Relaxed surfaces of Rb2AgErCl6 (Fm-3m)

Miller indices refer to the conventional cell with roughly a = 10.7 Å. A slab's termination, or an adsorbate's site, needn't be the most stable one. Unless it was free, the lattice is the bulk crystal's, which may come from another functional.

A (111) slab (4 Ag, 24 Cl, 4 Er and 8 Rb atoms), relaxed in RPBE with the first 22 atoms held:
40
Lattice="7.7792 0 0 0 13.4739 0 0 0 28.6033" pbc="T T F"
Er 3.89 2.246 11.126
Er 0 8.983 11.126
Rb 0 0 12.714
Cl 3.89 0.086 12.653
Cl 2.019 3.326 12.653
Cl 5.76 3.326 12.653
Rb 3.89 6.737 12.714
Cl 0 6.823 12.653
Cl 1.871 10.063 12.653
Cl 5.908 10.063 12.653
Ag 0 4.491 14.302
Ag 3.89 11.228 14.302
Rb 3.89 2.246 15.89
Rb 0 8.983 15.89
Cl 0 2.16 15.95
Cl 2.019 5.657 15.95
Cl 5.76 5.657 15.95
Cl 3.89 8.897 15.95
Cl 1.871 12.394 15.95
Cl 5.908 12.394 15.95
Er 0 0 17.478
Er 3.89 6.737 17.478
Ag 0 13.414 9.051
Cl 0 10.938 9.276
Cl 2.102 1.249 9.404
Cl 5.677 1.249 9.404
Cl 1.884 7.871 9.723
Cl 5.895 7.871 9.723
Rb 3.89 10.603 9.742
Cl 3.89 4.42 9.753
Rb 0 4.82 9.794
Rb 3.89 10.9 18.809
Rb 0 5.117 18.861
Cl 2.005 7.848 18.881
Cl 5.774 7.848 18.881
Cl 0 11.3 18.85
Cl 1.788 0.997 19.2
Cl 5.991 0.997 19.2
Cl 3.89 4.782 19.327
Ag 3.89 2.305 19.552

A (111) slab (4 Ag, 24 Cl, 4 Er and 8 Rb atoms), relaxed in RPBE with the first 29 atoms held:
40
Lattice="7.7792 0 0 0 13.4739 0 0 0 28.6033" pbc="T T F"
Ag 0 13.414 7.801
Cl 0 10.938 8.026
Cl 2.102 1.249 8.154
Cl 5.677 1.249 8.154
Cl 3.89 4.42 8.503
Rb 0 4.82 8.544
Cl 1.884 7.871 8.473
Cl 5.895 7.871 8.473
Rb 3.89 10.603 8.492
Er 3.89 2.246 9.876
Er 0 8.983 9.876
Cl 3.89 0.086 11.403
Cl 2.019 3.326 11.403
Cl 5.76 3.326 11.403
Cl 0 6.823 11.403
Cl 1.871 10.063 11.403
Cl 5.908 10.063 11.403
Rb 0 0 11.464
Rb 3.89 6.737 11.464
Ag 0 4.491 13.052
Ag 3.89 11.228 13.052
Rb 3.89 2.246 14.64
Rb 0 8.983 14.64
Cl 0 2.16 14.7
Cl 2.019 5.657 14.7
Cl 5.76 5.657 14.7
Cl 3.89 8.897 14.7
Cl 1.871 12.394 14.7
Cl 5.908 12.394 14.7
Er 3.89 6.813 16.283
Er 0 13.39 16.274
Rb 0 5.07 17.501
Rb 3.89 10.958 17.578
Cl 0 11.221 17.614
Cl 1.997 7.879 17.669
Cl 5.783 7.879 17.669
Cl 1.816 0.916 17.971
Cl 5.963 0.916 17.971
Cl 3.89 4.781 18.073
Ag 3.89 2.307 18.293

A (111) slab with H added as an adsorbate (4 Ag, 24 Cl, 4 Er, 1 H and 8 Rb atoms, net moment 1 μB), relaxed in RPBE with the first 29 atoms held:
41
Lattice="7.7792 0 0 0 13.4739 0 0 0 28.6033" pbc="T T F"
Ag 0 13.414 7.801
Cl 0 10.938 8.026
Cl 2.102 1.249 8.154
Cl 5.677 1.249 8.154
Cl 3.89 4.42 8.503
Rb 0 4.82 8.544
Cl 1.884 7.871 8.473
Cl 5.895 7.871 8.473
Rb 3.89 10.603 8.492
Er 3.89 2.246 9.876
Er 0 8.983 9.876
Cl 3.89 0.086 11.403
Cl 2.019 3.326 11.403
Cl 5.76 3.326 11.403
Cl 0 6.823 11.403
Cl 1.871 10.063 11.403
Cl 5.908 10.063 11.403
Rb 0 0 11.464
Rb 3.89 6.737 11.464
Ag 0 4.491 13.052
Ag 3.89 11.228 13.052
Rb 3.89 2.246 14.64
Rb 0 8.983 14.64
Cl 0 2.16 14.7
Cl 2.019 5.657 14.7
Cl 5.76 5.657 14.7
Cl 3.89 8.897 14.7
Cl 1.871 12.394 14.7
Cl 5.908 12.394 14.7
Er 3.929 6.762 16.285
Er 7.76 13.44 16.263
Rb 0.006 4.927 17.474
Cl 5.819 7.919 17.621
Rb 3.753 10.857 17.558
Cl 5.527 0.756 17.697
Cl 4.23 4.509 17.763
Cl 2.062 7.698 17.794
Cl 0.24 11.393 17.76
Cl 1.549 1.471 17.853
Ag 3.866 2.168 19.004
H 3.133 2.773 20.335

A (111) slab with H added as an adsorbate (4 Ag, 24 Cl, 4 Er, 1 H and 8 Rb atoms, net moment 1 μB), relaxed in RPBE with the first 29 atoms held:
41
Lattice="7.7792 0 0 0 13.4739 0 0 0 28.6033" pbc="T T F"
Ag 0 13.414 7.801
Cl 0 10.938 8.026
Cl 2.102 1.249 8.154
Cl 5.677 1.249 8.154
Cl 3.89 4.42 8.503
Rb 0 4.82 8.544
Cl 1.884 7.871 8.473
Cl 5.895 7.871 8.473
Rb 3.89 10.603 8.492
Er 3.89 2.246 9.876
Er 0 8.983 9.876
Cl 3.89 0.086 11.403
Cl 2.019 3.326 11.403
Cl 5.76 3.326 11.403
Cl 0 6.823 11.403
Cl 1.871 10.063 11.403
Cl 5.908 10.063 11.403
Rb 0 0 11.464
Rb 3.89 6.737 11.464
Ag 0 4.491 13.052
Ag 3.89 11.228 13.052
Rb 3.89 2.246 14.64
Rb 0 8.983 14.64
Cl 0 2.16 14.7
Cl 2.019 5.657 14.7
Cl 5.76 5.657 14.7
Cl 3.89 8.897 14.7
Cl 1.871 12.394 14.7
Cl 5.908 12.394 14.7
Er 3.88 6.764 16.286
Er 0.025 13.439 16.263
Rb 0.016 4.925 17.451
Rb 3.931 10.858 17.589
Cl 2.243 0.682 17.691
Cl 5.765 7.745 17.745
Cl 1.997 7.874 17.669
Cl 3.726 4.508 17.753
Cl 7.507 11.414 17.78
Cl 6.246 1.492 17.915
Ag 4.021 2.144 18.996
H 3.011 2.457 20.246

A (111) slab with H added as an adsorbate (4 Ag, 24 Cl, 4 Er, 1 H and 8 Rb atoms, net moment 1 μB), relaxed in RPBE with the first 29 atoms held:
41
Lattice="7.7792 0 0 0 13.4739 0 0 0 28.6033" pbc="T T F"
Ag 0 13.414 7.801
Cl 0 10.938 8.026
Cl 2.102 1.249 8.154
Cl 5.677 1.249 8.154
Cl 3.89 4.42 8.503
Rb 0 4.82 8.544
Cl 1.884 7.871 8.473
Cl 5.895 7.871 8.473
Rb 3.89 10.603 8.492
Er 3.89 2.246 9.876
Er 0 8.983 9.876
Cl 3.89 0.086 11.403
Cl 2.019 3.326 11.403
Cl 5.76 3.326 11.403
Cl 0 6.823 11.403
Cl 1.871 10.063 11.403
Cl 5.908 10.063 11.403
Rb 0 0 11.464
Rb 3.89 6.737 11.464
Ag 0 4.491 13.052
Ag 3.89 11.228 13.052
Rb 3.89 2.246 14.64
Rb 0 8.983 14.64
Cl 0 2.16 14.7
Cl 2.019 5.657 14.7
Cl 5.76 5.657 14.7
Cl 3.89 8.897 14.7
Cl 1.871 12.394 14.7
Cl 5.908 12.394 14.7
Er 7.718 0.032 16.312
Er 3.872 6.691 16.301
H 2.387 0.45 16.707
Cl 3.853 4.327 17.638
Rb 7.718 5.056 17.557
Rb 3.812 10.779 17.569
Cl 2.003 7.762 17.732
Cl 5.722 7.798 17.74
Cl 5.313 0.587 17.8
Cl 0.282 11.5 17.83
Ag 3.004 1.544 17.903
Cl 0.599 1.799 18.439

A (111) slab (4 Ag, 24 Cl, 4 Er and 8 Rb atoms), relaxed in RPBE with the first 29 atoms held:
40
Lattice="7.7792 0 0 0 13.4739 0 0 0 28.6033" pbc="T T F"
Ag 0 13.414 7.801
Cl 0 10.938 8.026
Cl 2.102 1.249 8.154
Cl 5.677 1.249 8.154
Cl 3.89 4.42 8.503
Rb 0 4.82 8.544
Cl 1.884 7.871 8.473
Cl 5.895 7.871 8.473
Rb 3.89 10.603 8.492
Er 3.89 2.246 9.876
Er 0 8.983 9.876
Cl 3.89 0.086 11.403
Cl 2.019 3.326 11.403
Cl 5.76 3.326 11.403
Cl 0 6.823 11.403
Cl 1.871 10.063 11.403
Cl 5.908 10.063 11.403
Rb 0 0 11.464
Rb 3.89 6.737 11.464
Ag 0 4.491 13.052
Ag 3.89 11.228 13.052
Rb 3.89 2.246 14.64
Rb 0 8.983 14.64
Cl 0 2.16 14.7
Cl 2.019 5.657 14.7
Cl 5.76 5.657 14.7
Cl 3.89 8.897 14.7
Cl 1.871 12.394 14.7
Cl 5.908 12.394 14.7
Er 3.865 6.777 16.292
Er 0.041 13.426 16.285
Rb 0.015 4.966 17.478
Cl 1.982 7.922 17.64
Rb 3.933 10.839 17.586
Cl 5.755 7.74 17.748
Cl 7.46 11.358 17.727
Cl 2.219 0.521 17.845
Cl 3.621 4.603 17.894
Cl 6.553 1.549 18.073
Ag 4.113 2.112 18.275

A (110) slab with H added as an adsorbate (2 Ag, 12 Cl, 2 Er, 1 H and 4 Rb atoms, net moment 1 μB), relaxed in RPBE with the first 12 atoms held:
21
Lattice="7.7792 0 0 0 11.0014 0 0 0 23.531" pbc="T T F"
Cl 1.913 0 6.811
Cl 5.866 0 6.811
Er 3.89 0 8.404
Cl 3.89 2.745 8.552
Cl 3.89 8.256 8.552
Rb 0 2.323 8.668
Rb 0 8.678 8.668
Ag 3.89 5.501 8.837
Cl 2.019 0 10.441
Cl 5.76 0 10.441
Cl 1.871 5.501 10.59
Cl 5.908 5.501 10.59
Ag 0.108 0 12.29
Cl 0.114 2.801 12.328
Cl 0.112 8.203 12.329
Rb 3.943 3.182 12.392
Rb 3.943 7.82 12.391
Er 0.046 5.502 12.608
H 7.013 0.007 13.69
Cl 2.009 5.502 14.218
Cl 5.853 5.5 14.21

A (110) slab with H added as an adsorbate (2 Ag, 12 Cl, 2 Er, 1 H and 4 Rb atoms, net moment 1 μB), relaxed in RPBE with the first 12 atoms held:
21
Lattice="7.7792 0 0 0 11.0014 0 0 0 23.531" pbc="T T F"
Cl 1.913 0 6.811
Cl 5.866 0 6.811
Er 3.89 0 8.404
Cl 3.89 2.745 8.552
Cl 3.89 8.256 8.552
Rb 0 2.323 8.668
Rb 0 8.678 8.668
Ag 3.89 5.501 8.837
Cl 2.019 0 10.441
Cl 5.76 0 10.441
Cl 1.871 5.501 10.59
Cl 5.908 5.501 10.59
Ag 0 0.002 12.195
Rb 3.89 3.174 12.367
Rb 3.89 7.829 12.367
Cl 0 2.76 12.489
Cl 0 8.242 12.488
Er 0 5.502 12.628
Cl 1.981 5.502 14.218
Cl 5.798 5.502 14.218
H 4.008 0.002 15.007

A (110) slab with H added as an adsorbate (2 Ag, 12 Cl, 2 Er, 1 H and 4 Rb atoms, net moment 1 μB), relaxed in RPBE with the first 12 atoms held:
21
Lattice="7.7792 0 0 0 11.0014 0 0 0 23.531" pbc="T T F"
Cl 1.913 0 6.811
Cl 5.866 0 6.811
Er 3.89 0 8.404
Cl 3.89 2.745 8.552
Cl 3.89 8.256 8.552
Rb 0 2.323 8.668
Rb 0 8.678 8.668
Ag 3.89 5.501 8.837
Cl 2.019 0 10.441
Cl 5.76 0 10.441
Cl 1.871 5.501 10.59
Cl 5.908 5.501 10.59
Ag 0 0.016 12.2
Rb 3.892 3.072 12.228
Rb 3.893 7.791 12.303
Cl 7.772 8.247 12.429
Cl 0.005 2.742 12.47
Er 7.772 5.501 12.677
Cl 5.703 5.349 14.17
Cl 2.06 5.352 14.189
H 0.078 6.638 14.716

A (110) slab (2 Ag, 12 Cl, 2 Er and 4 Rb atoms), relaxed in RPBE with the first 12 atoms held:
20
Lattice="7.7792 0 0 0 11.0014 0 0 0 23.531" pbc="T T F"
Cl 1.913 0 6.811
Cl 5.866 0 6.811
Er 3.89 0 8.404
Cl 3.89 2.745 8.552
Cl 3.89 8.256 8.552
Rb 0 2.323 8.668
Rb 0 8.678 8.668
Ag 3.89 5.501 8.837
Cl 2.019 0 10.441
Cl 5.76 0 10.441
Cl 1.871 5.501 10.59
Cl 5.908 5.501 10.59
Ag 7.772 0 12.202
Rb 3.893 3.178 12.366
Rb 3.892 7.824 12.365
Cl 7.774 2.752 12.489
Cl 7.775 8.249 12.489
Er 7.778 5.501 12.624
Cl 1.983 5.5 14.21
Cl 5.803 5.501 14.214

A (111) slab (4 Ag, 24 Cl, 4 Er and 8 Rb atoms), relaxed in r2SCAN+rVV10 with the first 22 atoms held:
40
Lattice="7.4221 0 0 0 12.8554 0 0 0 28.0202" pbc="T T F"
Er 3.711 2.143 10.98
Er 0 8.57 10.98
Rb 0 0 12.495
Cl 3.711 0.037 12.469
Cl 1.887 3.195 12.469
Cl 5.535 3.195 12.469
Rb 3.711 6.428 12.495
Cl 0 6.465 12.469
Cl 1.824 9.623 12.469
Cl 5.599 9.623 12.469
Ag 0 4.285 14.01
Ag 3.711 10.713 14.01
Rb 3.711 2.143 15.525
Rb 0 8.57 15.525
Cl 0 2.106 15.551
Cl 1.887 5.375 15.551
Cl 5.535 5.375 15.551
Cl 3.711 8.533 15.551
Cl 1.824 11.803 15.551
Cl 5.599 11.803 15.551
Er 0 0 17.04
Er 3.711 6.428 17.04
Cl 0 10.225 8.937
Ag 0 12.596 9.061
Cl 1.93 1.222 9.322
Cl 5.492 1.222 9.322
Cl 3.711 4.307 9.663
Cl 1.887 7.413 9.692
Cl 5.535 7.413 9.692
Rb 3.711 10.147 9.706
Rb 0 4.505 9.784
Rb 3.711 10.493 18.236
Rb 0 4.851 18.315
Cl 1.824 7.584 18.329
Cl 5.598 7.584 18.329
Cl 0 10.691 18.357
Cl 1.781 0.921 18.698
Cl 5.641 0.921 18.698
Ag 3.711 2.402 18.959
Cl 3.711 4.772 19.083

A (111) slab (4 Ag, 24 Cl, 4 Er and 8 Rb atoms), relaxed in r2SCAN+rVV10 with the first 29 atoms held:
40
Lattice="7.4221 0 0 0 12.8554 0 0 0 28.0202" pbc="T T F"
Cl 0 10.225 7.687
Ag 0 12.596 7.811
Cl 1.93 1.222 8.072
Cl 5.492 1.222 8.072
Cl 3.711 4.307 8.413
Cl 1.887 7.413 8.442
Cl 5.535 7.413 8.442
Rb 0 4.505 8.534
Rb 3.711 10.147 8.456
Er 3.711 2.143 9.73
Er 0 8.57 9.73
Rb 0 0 11.245
Cl 3.711 0.037 11.219
Cl 1.887 3.195 11.219
Cl 5.535 3.195 11.219
Rb 3.711 6.428 11.245
Cl 0 6.465 11.219
Cl 1.824 9.623 11.219
Cl 5.599 9.623 11.219
Ag 0 4.285 12.76
Ag 3.711 10.713 12.76
Cl 0 2.106 14.301
Rb 3.711 2.143 14.275
Cl 1.887 5.375 14.301
Cl 5.535 5.375 14.301
Cl 3.711 8.533 14.301
Rb 0 8.57 14.275
Cl 1.824 11.803 14.301
Cl 5.599 11.803 14.301
Er 0 12.776 15.847
Er 3.711 6.522 15.859
Rb 0 4.807 16.988
Rb 3.711 10.546 16.993
Cl 1.81 7.613 17.133
Cl 5.612 7.613 17.133
Cl 0 10.626 17.136
Cl 1.804 0.85 17.477
Cl 5.618 0.85 17.477
Ag 3.711 2.382 17.707
Cl 3.711 4.754 17.814

A (111) slab with CO added as an adsorbate (4 Ag, 1 C, 24 Cl, 4 Er, 1 O and 8 Rb atoms), relaxed in r2SCAN+rVV10 with the first 29 atoms held:
42
Lattice="7.4221 0 0 0 12.8554 0 0 0 28.0202" pbc="T T F"
Cl 0 10.225 7.687
Ag 0 12.596 7.811
Cl 1.93 1.222 8.072
Cl 5.492 1.222 8.072
Cl 3.711 4.307 8.413
Cl 1.887 7.413 8.442
Cl 5.535 7.413 8.442
Rb 0 4.505 8.534
Rb 3.711 10.147 8.456
Er 3.711 2.143 9.73
Er 0 8.57 9.73
Rb 0 0 11.245
Cl 3.711 0.037 11.219
Cl 1.887 3.195 11.219
Cl 5.535 3.195 11.219
Rb 3.711 6.428 11.245
Cl 0 6.465 11.219
Cl 1.824 9.623 11.219
Cl 5.599 9.623 11.219
Ag 0 4.285 12.76
Ag 3.711 10.713 12.76
Cl 0 2.106 14.301
Rb 3.711 2.143 14.275
Cl 1.887 5.375 14.301
Cl 5.535 5.375 14.301
Cl 3.711 8.533 14.301
Rb 0 8.57 14.275
Cl 1.824 11.803 14.301
Cl 5.599 11.803 14.301
Er 3.696 6.457 15.864
Er 0.02 12.826 15.851
Rb 7.42 4.583 16.853
Rb 3.717 10.46 16.935
Cl 2.172 0.784 17.169
Cl 3.514 4.21 17.238
Cl 1.82 7.556 17.183
Cl 5.571 7.421 17.269
Cl 7.228 10.754 17.268
Cl 5.906 1.436 17.4
Ag 3.767 2.104 18.677
C 3.677 2.033 20.693
O 3.625 1.966 21.818

A (111) slab with CO added as an adsorbate (4 Ag, 1 C, 24 Cl, 4 Er, 1 O and 8 Rb atoms), relaxed in r2SCAN+rVV10 with the first 29 atoms held:
42
Lattice="7.4221 0 0 0 12.8554 0 0 0 28.0202" pbc="T T F"
Cl 0 10.225 7.687
Ag 0 12.596 7.811
Cl 1.93 1.222 8.072
Cl 5.492 1.222 8.072
Cl 3.711 4.307 8.413
Cl 1.887 7.413 8.442
Cl 5.535 7.413 8.442
Rb 0 4.505 8.534
Rb 3.711 10.147 8.456
Er 3.711 2.143 9.73
Er 0 8.57 9.73
Rb 0 0 11.245
Cl 3.711 0.037 11.219
Cl 1.887 3.195 11.219
Cl 5.535 3.195 11.219
Rb 3.711 6.428 11.245
Cl 0 6.465 11.219
Cl 1.824 9.623 11.219
Cl 5.599 9.623 11.219
Ag 0 4.285 12.76
Ag 3.711 10.713 12.76
Cl 0 2.106 14.301
Rb 3.711 2.143 14.275
Cl 1.887 5.375 14.301
Cl 5.535 5.375 14.301
Cl 3.711 8.533 14.301
Rb 0 8.57 14.275
Cl 1.824 11.803 14.301
Cl 5.599 11.803 14.301
Er 3.698 6.452 15.858
Er 0.069 12.815 15.864
Rb 0.035 4.692 16.953
Rb 3.759 10.352 17.011
Cl 1.82 7.597 17.152
Cl 7.132 10.747 17.243
Cl 2.302 0.469 17.258
Cl 3.471 4.284 17.333
Cl 5.566 7.452 17.253
Ag 4.228 1.896 17.676
Cl 6.6 1.551 17.788
C 0.124 6.319 19.771
O 0.147 7.183 20.492

A (111) slab (4 Ag, 24 Cl, 4 Er and 8 Rb atoms), relaxed in r2SCAN+rVV10 with the first 29 atoms held:
40
Lattice="7.4221 0 0 0 12.8554 0 0 0 28.0202" pbc="T T F"
Cl 0 10.225 7.687
Ag 0 12.596 7.811
Cl 1.93 1.222 8.072
Cl 5.492 1.222 8.072
Cl 3.711 4.307 8.413
Cl 1.887 7.413 8.442
Cl 5.535 7.413 8.442
Rb 0 4.505 8.534
Rb 3.711 10.147 8.456
Er 3.711 2.143 9.73
Er 0 8.57 9.73
Rb 0 0 11.245
Cl 3.711 0.037 11.219
Cl 1.887 3.195 11.219
Cl 5.535 3.195 11.219
Rb 3.711 6.428 11.245
Cl 0 6.465 11.219
Cl 1.824 9.623 11.219
Cl 5.599 9.623 11.219
Ag 0 4.285 12.76
Ag 3.711 10.713 12.76
Cl 0 2.106 14.301
Rb 3.711 2.143 14.275
Cl 1.887 5.375 14.301
Cl 5.535 5.375 14.301
Cl 3.711 8.533 14.301
Rb 0 8.57 14.275
Cl 1.824 11.803 14.301
Cl 5.599 11.803 14.301
Er 3.699 6.448 15.858
Er 0.069 12.814 15.865
Rb 0.038 4.718 16.95
Rb 3.759 10.334 17.027
Cl 1.82 7.573 17.164
Cl 7.114 10.751 17.248
Cl 2.295 0.436 17.282
Cl 3.488 4.244 17.291
Cl 5.565 7.431 17.263
Ag 4.239 1.833 17.657
Cl 6.617 1.578 17.78

A (110) slab with CO added as an adsorbate (2 Ag, 1 C, 12 Cl, 2 Er, 1 O and 4 Rb atoms), relaxed in r2SCAN+rVV10 with the first 12 atoms held:
22
Lattice="7.4221 0 0 0 10.4964 0 0 0 23.2581" pbc="T T F"
Cl 1.738 0 6.824
Cl 5.684 0 6.824
Er 3.711 0 8.356
Cl 3.711 2.665 8.503
Cl 3.711 7.831 8.503
Ag 3.711 5.248 8.595
Rb 0 2.26 8.721
Rb 0 8.236 8.721
Cl 1.887 0 10.347
Cl 5.535 0 10.347
Cl 1.824 5.248 10.411
Cl 5.599 5.248 10.411
Cl -0.001 2.672 12.045
Rb 3.711 3.021 11.992
Rb 3.71 7.477 11.985
Cl 0.002 7.821 12.041
Ag 0 0.018 12.224
Er 0 5.247 12.387
Cl 1.965 5.252 13.947
Cl 5.457 5.255 13.947
C 0.017 10.28 14.317
O 0.046 9.949 15.393

A (110) slab (2 Ag, 12 Cl, 2 Er and 4 Rb atoms), relaxed in r2SCAN+rVV10 with the first 12 atoms held:
20
Lattice="7.4221 0 0 0 10.4964 0 0 0 23.2581" pbc="T T F"
Cl 1.738 0 6.824
Cl 5.684 0 6.824
Er 3.711 0 8.356
Cl 3.711 2.665 8.503
Cl 3.711 7.831 8.503
Ag 3.711 5.248 8.595
Rb 0 2.26 8.721
Rb 0 8.236 8.721
Cl 1.887 0 10.347
Cl 5.535 0 10.347
Cl 1.824 5.248 10.411
Cl 5.599 5.248 10.411
Rb 3.711 2.982 12.027
Rb 3.71 7.515 12.025
Ag 0 0.004 12.17
Cl -0.001 2.583 12.249
Cl 0.002 7.917 12.246
Er 0 5.251 12.402
Cl 1.977 5.248 13.927
Cl 5.446 5.251 13.928
